Relaxed structures from a DFT study of F at the Σ9 (114)[1-10] symmetric tilt grain boundary in bcc Mo

They can include metastable forms and reference structures, such as a clean host or a free molecule. Learned potentials proposed many of the starting structures, and made any amorphous part.

A periodic cell (1 F and 143 Mo atoms), relaxed in r2SCAN with the first 20 atoms held:
144
Lattice="8.9117 0 0 0 9.4523 0 0 0 27.2938" pbc="T T T"
Mo 1.114 3.699 0.082
Mo 5.57 3.699 0.082
Mo 3.342 8.425 0.082
Mo 7.798 8.425 0.082
Mo 1.114 1.07 0.304
Mo 5.57 1.07 0.304
Mo 3.342 5.796 0.304
Mo 7.798 5.796 0.304
Mo 3.342 3.192 1.466
Mo 7.798 3.192 1.466
Mo 1.114 7.918 1.466
Mo 5.57 7.918 1.466
Mo 3.342 0.528 25.355
Mo 7.798 0.528 25.355
Mo 1.114 5.255 25.355
Mo 5.57 5.255 25.355
Mo 3.342 3.078 26.033
Mo 7.798 3.078 26.033
Mo 1.114 7.804 26.033
Mo 5.57 7.804 26.033
Mo 3.339 0.614 2.092
Mo 7.795 0.614 2.093
Mo 1.11 5.34 2.091
Mo 5.568 5.34 2.09
Mo 1.112 2.643 2.863
Mo 5.567 2.642 2.864
Mo 3.339 7.369 2.864
Mo 7.796 7.369 2.863
Mo 1.11 0.036 3.565
Mo 5.567 0.036 3.564
Mo 3.338 4.762 3.563
Mo 7.794 4.763 3.562
Mo 3.337 2.099 4.349
Mo 7.793 2.099 4.348
Mo 1.109 6.827 4.348
Mo 5.564 6.827 4.348
Mo 1.109 4.217 5.05
Mo 5.563 4.218 5.051
Mo 3.336 8.941 5.054
Mo 7.792 8.942 5.055
Mo 1.106 1.578 5.821
Mo 5.563 1.577 5.822
Mo 3.334 6.307 5.822
Mo 7.79 6.306 5.822
Mo 3.333 3.686 6.531
Mo 7.788 3.685 6.532
Mo 1.106 8.412 6.538
Mo 5.561 8.41 6.538
Mo 3.333 1.033 7.317
Mo 7.787 1.03 7.318
Mo 1.104 5.766 7.311
Mo 5.557 5.764 7.312
Mo 1.103 3.141 8.026
Mo 5.56 3.14 8.024
Mo 3.331 7.866 8.036
Mo 7.785 7.862 8.037
Mo 1.097 0.495 8.803
Mo 5.561 0.497 8.804
Mo 3.331 5.233 8.798
Mo 7.782 5.232 8.795
Mo 3.329 2.614 9.494
Mo 7.782 2.617 9.496
Mo 1.098 7.338 9.514
Mo 5.559 7.343 9.519
Mo 1.098 4.698 10.264
Mo 5.553 4.696 10.274
Mo 3.327 9.408 10.286
Mo 7.787 9.403 10.299
Mo 1.099 2.082 10.984
Mo 5.554 2.075 10.979
Mo 3.325 6.811 11.005
Mo 7.783 6.795 11.021
Mo 3.331 4.121 11.747
Mo 7.767 4.113 11.723
Mo 1.089 8.826 11.786
Mo 5.567 8.829 11.784
Mo 3.332 1.508 12.376
Mo 7.776 1.537 12.384
Mo 1.059 6.232 12.41
Mo 5.604 6.242 12.418
Mo 1.171 3.616 13.282
Mo 5.441 3.654 13.422
Mo 3.332 8.39 13.437
Mo 7.78 8.272 13.636
Mo 1.064 1.025 13.77
Mo 5.61 1.046 13.783
Mo 3.333 5.764 13.775
Mo 7.777 5.545 13.896
Mo 3.333 1.621 15.102
Mo 7.784 1.743 15.138
F 8.549 3.81 15.057
Mo 1.155 6.415 15.139
Mo 5.56 6.365 15.127
Mo 3.353 4.176 15.794
Mo 1.097 8.912 15.778
Mo 5.589 8.91 15.776
Mo 1.133 2.118 16.55
Mo 5.574 2.137 16.522
Mo 3.352 6.883 16.495
Mo 7.812 6.867 16.473
Mo 3.348 0.008 17.204
Mo 7.791 0.012 17.17
Mo 1.098 4.75 17.219
Mo 5.613 4.728 17.17
Mo 3.352 2.658 17.988
Mo 7.803 2.652 18.014
Mo 1.112 7.389 18.002
Mo 5.58 7.38 17.992
Mo 1.122 0.538 18.713
Mo 5.571 0.528 18.714
Mo 3.347 5.258 18.681
Mo 7.801 5.253 18.681
Mo 1.117 3.165 19.468
Mo 5.574 3.163 19.455
Mo 3.345 7.874 19.458
Mo 7.804 7.88 19.454
Mo 3.346 1.038 20.171
Mo 7.8 1.04 20.16
Mo 1.112 5.766 20.175
Mo 5.584 5.765 20.165
Mo 3.347 3.677 20.958
Mo 7.802 3.676 20.97
Mo 1.114 8.404 20.973
Mo 5.577 8.403 20.968
Mo 1.117 1.559 21.677
Mo 5.573 1.56 21.676
Mo 3.347 6.28 21.661
Mo 7.8 6.28 21.663
Mo 1.117 4.177 22.43
Mo 5.573 4.175 22.426
Mo 3.345 8.899 22.426
Mo 7.8 8.899 22.426
Mo 3.344 2.046 23.142
Mo 7.8 2.044 23.14
Mo 1.118 6.77 23.146
Mo 5.57 6.769 23.145
Mo 3.345 4.698 23.935
Mo 7.8 4.698 23.936
Mo 1.116 9.428 23.94
Mo 5.571 9.427 23.939
Mo 1.116 2.57 24.648
Mo 5.572 2.571 24.648
Mo 3.343 7.295 24.641
Mo 7.799 7.297 24.641

A slab (1 F and 144 Mo atoms), relaxed in r2SCAN with the first 20 atoms held:
145
Lattice="8.9117 0 0 0 9.4523 0 0 0 38.85" pbc="T T F"
Mo 3.34 0.533 18.124
Mo 7.796 0.533 18.124
Mo 1.112 5.259 18.124
Mo 5.568 5.259 18.124
Mo 3.34 3.082 18.81
Mo 7.796 3.082 18.81
Mo 1.112 7.808 18.81
Mo 5.568 7.808 18.81
Mo 1.112 3.729 20.151
Mo 5.568 3.729 20.151
Mo 3.34 8.455 20.151
Mo 7.796 8.455 20.151
Mo 1.112 1.107 20.379
Mo 5.568 1.107 20.379
Mo 3.34 5.833 20.379
Mo 7.796 5.833 20.379
Mo 3.34 3.213 21.536
Mo 7.796 3.213 21.536
Mo 1.112 7.939 21.536
Mo 5.568 7.939 21.536
Mo 1.11 1.056 6.496
Mo 5.566 1.056 6.496
Mo 3.338 5.782 6.496
Mo 7.794 5.782 6.496
Mo 1.108 3.514 7.135
Mo 5.564 3.514 7.135
Mo 3.337 8.241 7.135
Mo 7.792 8.241 7.135
Mo 3.337 1.501 7.758
Mo 7.792 1.501 7.758
Mo 1.109 6.228 7.758
Mo 5.564 6.228 7.758
Mo 3.338 4.142 8.453
Mo 7.794 4.142 8.453
Mo 1.11 8.868 8.453
Mo 5.566 8.868 8.453
Mo 1.11 2.08 9.286
Mo 5.566 2.08 9.286
Mo 3.338 6.807 9.286
Mo 7.793 6.807 9.286
Mo 1.109 4.688 10.005
Mo 5.565 4.688 10.005
Mo 3.337 9.414 10.005
Mo 7.793 9.414 10.005
Mo 3.338 2.574 10.749
Mo 7.794 2.574 10.749
Mo 1.11 7.301 10.749
Mo 5.566 7.301 10.749
Mo 1.11 0.46 11.473
Mo 5.566 0.46 11.473
Mo 3.338 5.186 11.473
Mo 7.794 5.186 11.473
Mo 1.11 3.093 12.247
Mo 5.566 3.093 12.247
Mo 3.338 7.819 12.247
Mo 7.794 7.819 12.247
Mo 3.338 0.994 12.96
Mo 7.794 0.994 12.96
Mo 1.11 5.72 12.96
Mo 5.566 5.72 12.961
Mo 3.338 3.631 13.723
Mo 7.794 3.631 13.723
Mo 1.111 8.357 13.723
Mo 5.566 8.357 13.723
Mo 1.111 1.519 14.447
Mo 5.567 1.519 14.447
Mo 3.339 6.245 14.447
Mo 7.795 6.245 14.447
Mo 1.112 4.143 15.204
Mo 5.568 4.143 15.204
Mo 3.34 8.869 15.204
Mo 7.795 8.869 15.204
Mo 3.34 2.021 15.926
Mo 7.796 2.021 15.926
Mo 1.112 6.747 15.926
Mo 5.568 6.747 15.926
Mo 3.341 4.678 16.703
Mo 7.797 4.677 16.703
Mo 1.113 9.404 16.703
Mo 5.569 9.404 16.703
Mo 1.113 2.557 17.424
Mo 5.569 2.557 17.424
Mo 3.341 7.284 17.424
Mo 7.797 7.283 17.424
Mo 3.341 0.648 22.166
Mo 7.797 0.649 22.167
Mo 1.113 5.373 22.167
Mo 5.568 5.373 22.167
Mo 1.114 2.686 22.934
Mo 5.57 2.686 22.934
Mo 3.342 7.41 22.931
Mo 7.798 7.41 22.93
Mo 1.113 0.084 23.629
Mo 5.57 0.084 23.629
Mo 3.342 4.81 23.631
Mo 7.797 4.812 23.631
Mo 3.341 2.155 24.423
Mo 7.796 2.158 24.424
Mo 1.112 6.882 24.424
Mo 5.569 6.882 24.424
Mo 1.114 4.277 25.136
Mo 5.568 4.277 25.136
Mo 3.341 9.005 25.133
Mo 7.797 9.005 25.133
Mo 1.113 1.647 25.887
Mo 5.568 1.647 25.887
Mo 3.341 6.373 25.884
Mo 7.796 6.371 25.883
Mo 3.341 3.757 26.598
Mo 7.797 3.758 26.599
Mo 1.113 8.481 26.594
Mo 5.569 8.482 26.594
Mo 3.341 1.116 27.392
Mo 7.797 1.116 27.383
Mo 1.114 5.84 27.389
Mo 5.568 5.841 27.389
Mo 1.108 3.233 28.111
Mo 5.573 3.233 28.111
Mo 3.341 7.958 28.103
Mo 7.797 7.964 28.103
Mo 1.11 0.622 28.85
Mo 5.571 0.622 28.849
Mo 3.34 5.342 28.841
Mo 7.796 5.347 28.855
Mo 3.341 2.744 29.56
Mo 7.797 2.734 29.576
Mo 1.12 7.459 29.561
Mo 5.562 7.458 29.561
Mo 7.796 0.024 30.359
Mo 3.341 0.076 30.403
Mo 1.101 4.797 30.409
Mo 5.581 4.797 30.41
Mo 1.087 2.146 31.09
Mo 5.594 2.146 31.09
Mo 3.341 6.879 31.092
Mo 7.796 6.873 31.096
Mo 3.34 4.148 31.709
Mo 1.075 8.901 31.703
Mo 5.606 8.902 31.703
Mo 7.796 4.256 31.767
Mo 3.34 1.704 32.345
Mo 7.798 1.789 32.399
Mo 1.131 6.46 32.364
Mo 5.551 6.459 32.364
F 7.799 3.387 33.729

A slab (1 F and 144 Mo atoms), relaxed in r2SCAN with the first 20 atoms held:
145
Lattice="8.9117 0 0 0 9.4523 0 0 0 38.85" pbc="T T F"
Mo 3.34 0.533 18.124
Mo 7.796 0.533 18.124
Mo 1.112 5.259 18.124
Mo 5.568 5.259 18.124
Mo 3.34 3.082 18.81
Mo 7.796 3.082 18.81
Mo 1.112 7.808 18.81
Mo 5.568 7.808 18.81
Mo 1.112 3.729 20.151
Mo 5.568 3.729 20.151
Mo 3.34 8.455 20.151
Mo 7.796 8.455 20.151
Mo 1.112 1.107 20.379
Mo 5.568 1.107 20.379
Mo 3.34 5.833 20.379
Mo 7.796 5.833 20.379
Mo 3.34 3.213 21.536
Mo 7.796 3.213 21.536
Mo 1.112 7.939 21.536
Mo 5.568 7.939 21.536
Mo 1.112 1.049 6.496
Mo 5.567 1.05 6.496
Mo 3.34 5.776 6.496
Mo 7.795 5.776 6.496
Mo 1.11 3.508 7.136
Mo 5.566 3.508 7.136
Mo 3.338 8.234 7.136
Mo 7.794 8.234 7.136
Mo 3.338 1.495 7.758
Mo 7.794 1.495 7.758
Mo 1.11 6.221 7.758
Mo 5.566 6.221 7.758
Mo 3.339 4.136 8.453
Mo 7.795 4.136 8.453
Mo 1.111 8.862 8.453
Mo 5.567 8.862 8.453
Mo 1.111 2.075 9.286
Mo 5.567 2.075 9.286
Mo 3.339 6.801 9.286
Mo 7.795 6.801 9.286
Mo 1.11 4.682 10.005
Mo 5.566 4.682 10.005
Mo 3.338 9.409 10.005
Mo 7.794 9.409 10.005
Mo 3.339 2.569 10.749
Mo 7.795 2.569 10.749
Mo 1.111 7.296 10.749
Mo 5.567 7.296 10.749
Mo 1.111 0.455 11.473
Mo 5.567 0.455 11.473
Mo 3.339 5.181 11.473
Mo 7.795 5.181 11.473
Mo 1.111 3.089 12.247
Mo 5.567 3.089 12.247
Mo 3.339 7.815 12.247
Mo 7.795 7.815 12.247
Mo 3.339 0.99 12.961
Mo 7.795 0.99 12.961
Mo 1.111 5.716 12.961
Mo 5.567 5.716 12.961
Mo 3.339 3.628 13.723
Mo 7.795 3.628 13.723
Mo 1.111 8.354 13.723
Mo 5.567 8.354 13.723
Mo 1.112 1.516 14.447
Mo 5.567 1.516 14.447
Mo 3.34 6.243 14.447
Mo 7.795 6.243 14.447
Mo 1.112 4.141 15.204
Mo 5.568 4.141 15.204
Mo 3.34 8.867 15.204
Mo 7.796 8.867 15.204
Mo 3.341 2.019 15.926
Mo 7.796 2.019 15.926
Mo 1.113 6.745 15.926
Mo 5.569 6.745 15.926
Mo 3.341 4.676 16.703
Mo 7.797 4.676 16.703
Mo 1.113 9.402 16.703
Mo 5.569 9.402 16.703
Mo 1.113 2.556 17.424
Mo 5.569 2.556 17.424
Mo 3.341 7.282 17.424
Mo 7.797 7.282 17.424
Mo 3.34 0.647 22.166
Mo 7.796 0.648 22.166
Mo 1.112 5.374 22.166
Mo 5.568 5.373 22.166
Mo 1.113 2.685 22.931
Mo 5.569 2.685 22.932
Mo 3.341 7.411 22.933
Mo 7.797 7.411 22.933
Mo 1.113 0.085 23.63
Mo 5.568 0.085 23.63
Mo 3.34 4.811 23.63
Mo 7.796 4.811 23.631
Mo 3.339 2.156 24.423
Mo 7.795 2.156 24.423
Mo 1.111 6.883 24.424
Mo 5.567 6.882 24.425
Mo 1.111 4.28 25.137
Mo 5.567 4.279 25.135
Mo 3.339 9.005 25.135
Mo 7.796 9.005 25.135
Mo 1.111 1.648 25.883
Mo 5.567 1.648 25.885
Mo 3.34 6.373 25.887
Mo 7.794 6.373 25.887
Mo 3.339 3.756 26.597
Mo 7.796 3.756 26.597
Mo 1.111 8.482 26.597
Mo 5.567 8.483 26.597
Mo 3.339 1.114 27.387
Mo 7.794 1.113 27.387
Mo 1.111 5.841 27.389
Mo 5.567 5.84 27.39
Mo 1.111 3.231 28.101
Mo 5.566 3.232 28.105
Mo 3.338 7.957 28.105
Mo 7.794 7.956 28.105
Mo 1.11 0.625 28.847
Mo 5.566 0.621 28.848
Mo 3.336 5.347 28.851
Mo 7.795 5.347 28.851
Mo 3.339 2.739 29.565
Mo 7.794 2.739 29.564
Mo 1.111 7.459 29.568
Mo 5.567 7.465 29.556
Mo 3.339 0.073 30.403
Mo 7.795 0.073 30.404
Mo 1.111 4.789 30.397
Mo 5.567 4.796 30.412
Mo 1.111 2.147 31.089
Mo 5.567 2.152 31.092
Mo 3.338 6.883 31.096
Mo 7.794 6.883 31.096
Mo 3.332 4.174 31.704
Mo 7.799 4.175 31.704
Mo 1.111 8.893 31.703
Mo 5.565 8.895 31.714
Mo 3.343 1.707 32.353
Mo 7.791 1.705 32.352
Mo 5.565 6.459 32.364
Mo 1.111 6.437 32.478
F 1.114 6.026 34.321

A slab (1 F and 144 Mo atoms), relaxed in r2SCAN with the first 20 atoms held:
145
Lattice="8.9117 0 0 0 9.4523 0 0 0 38.85" pbc="T T F"
Mo 3.34 0.533 18.124
Mo 7.796 0.533 18.124
Mo 1.112 5.259 18.124
Mo 5.568 5.259 18.124
Mo 3.34 3.082 18.81
Mo 7.796 3.082 18.81
Mo 1.112 7.808 18.81
Mo 5.568 7.808 18.81
Mo 1.112 3.729 20.151
Mo 5.568 3.729 20.151
Mo 3.34 8.455 20.151
Mo 7.796 8.455 20.151
Mo 1.112 1.107 20.379
Mo 5.568 1.107 20.379
Mo 3.34 5.833 20.379
Mo 7.796 5.833 20.379
Mo 3.34 3.213 21.536
Mo 7.796 3.213 21.536
Mo 1.112 7.939 21.536
Mo 5.568 7.939 21.536
F 5.57 0.626 4.534
Mo 5.568 1.045 6.375
Mo 1.111 1.069 6.488
Mo 3.336 5.765 6.5
Mo 7.8 5.766 6.5
Mo 1.11 3.504 7.135
Mo 5.566 3.502 7.147
Mo 3.344 8.236 7.147
Mo 7.789 8.235 7.147
Mo 3.337 1.496 7.756
Mo 7.794 1.497 7.757
Mo 1.11 6.217 7.76
Mo 5.566 6.213 7.764
Mo 1.111 8.862 8.443
Mo 3.339 4.139 8.452
Mo 7.795 4.138 8.452
Mo 5.567 8.855 8.458
Mo 1.111 2.078 9.292
Mo 5.567 2.071 9.281
Mo 3.339 6.805 9.283
Mo 7.795 6.805 9.283
Mo 1.11 4.686 10.005
Mo 5.566 4.69 10.006
Mo 3.34 9.412 10.002
Mo 7.792 9.412 10.002
Mo 3.339 2.569 10.749
Mo 7.795 2.569 10.748
Mo 1.111 7.297 10.749
Mo 5.567 7.297 10.753
Mo 1.111 0.455 11.471
Mo 5.567 0.455 11.472
Mo 3.339 5.18 11.475
Mo 7.795 5.18 11.475
Mo 1.111 3.089 12.248
Mo 5.567 3.087 12.247
Mo 3.34 7.814 12.246
Mo 7.795 7.814 12.247
Mo 3.338 0.99 12.959
Mo 7.796 0.99 12.959
Mo 1.111 5.717 12.961
Mo 5.567 5.717 12.963
Mo 3.34 3.628 13.724
Mo 7.795 3.628 13.724
Mo 1.111 8.354 13.723
Mo 5.567 8.355 13.721
Mo 1.112 1.517 14.446
Mo 5.567 1.517 14.446
Mo 3.339 6.243 14.448
Mo 7.795 6.243 14.448
Mo 1.112 4.141 15.203
Mo 5.568 4.141 15.204
Mo 3.34 8.867 15.203
Mo 7.796 8.867 15.204
Mo 3.341 2.02 15.926
Mo 7.796 2.02 15.926
Mo 1.113 6.746 15.927
Mo 5.569 6.746 15.927
Mo 3.341 4.676 16.703
Mo 7.797 4.676 16.703
Mo 1.113 9.402 16.703
Mo 5.569 9.402 16.703
Mo 1.113 2.557 17.424
Mo 5.569 2.556 17.424
Mo 3.341 7.283 17.424
Mo 7.797 7.283 17.424
Mo 3.34 0.647 22.167
Mo 7.796 0.647 22.167
Mo 1.112 5.373 22.167
Mo 5.568 5.373 22.167
Mo 1.113 2.684 22.932
Mo 5.569 2.684 22.932
Mo 3.341 7.41 22.932
Mo 7.797 7.41 22.932
Mo 1.113 0.084 23.63
Mo 5.568 0.084 23.63
Mo 3.34 4.81 23.63
Mo 7.796 4.81 23.63
Mo 3.339 2.155 24.423
Mo 7.795 2.155 24.424
Mo 1.111 6.881 24.423
Mo 5.567 6.881 24.423
Mo 1.111 4.278 25.135
Mo 5.567 4.278 25.135
Mo 3.339 9.004 25.135
Mo 7.795 9.004 25.135
Mo 1.111 1.646 25.885
Mo 5.567 1.646 25.885
Mo 3.339 6.372 25.885
Mo 7.795 6.372 25.885
Mo 3.339 3.756 26.596
Mo 7.795 3.756 26.596
Mo 1.111 8.482 26.596
Mo 5.567 8.482 26.596
Mo 3.339 1.113 27.388
Mo 7.794 1.113 27.388
Mo 1.111 5.84 27.388
Mo 5.567 5.84 27.388
Mo 1.11 3.229 28.105
Mo 5.566 3.229 28.105
Mo 3.338 7.956 28.105
Mo 7.794 7.956 28.105
Mo 1.109 0.617 28.847
Mo 5.565 0.617 28.847
Mo 3.337 5.343 28.847
Mo 7.793 5.343 28.847
Mo 3.338 2.735 29.562
Mo 7.794 2.735 29.562
Mo 1.111 7.462 29.562
Mo 5.566 7.462 29.562
Mo 3.338 0.07 30.401
Mo 7.794 0.07 30.402
Mo 1.11 4.796 30.401
Mo 5.566 4.796 30.402
Mo 1.11 2.155 31.094
Mo 5.566 2.155 31.094
Mo 3.338 6.881 31.094
Mo 7.794 6.881 31.094
Mo 3.337 4.173 31.713
Mo 7.793 4.173 31.713
Mo 1.109 8.899 31.713
Mo 5.565 8.899 31.713
Mo 3.338 1.714 32.356
Mo 7.794 1.714 32.356
Mo 1.11 6.44 32.356
Mo 5.566 6.44 32.356
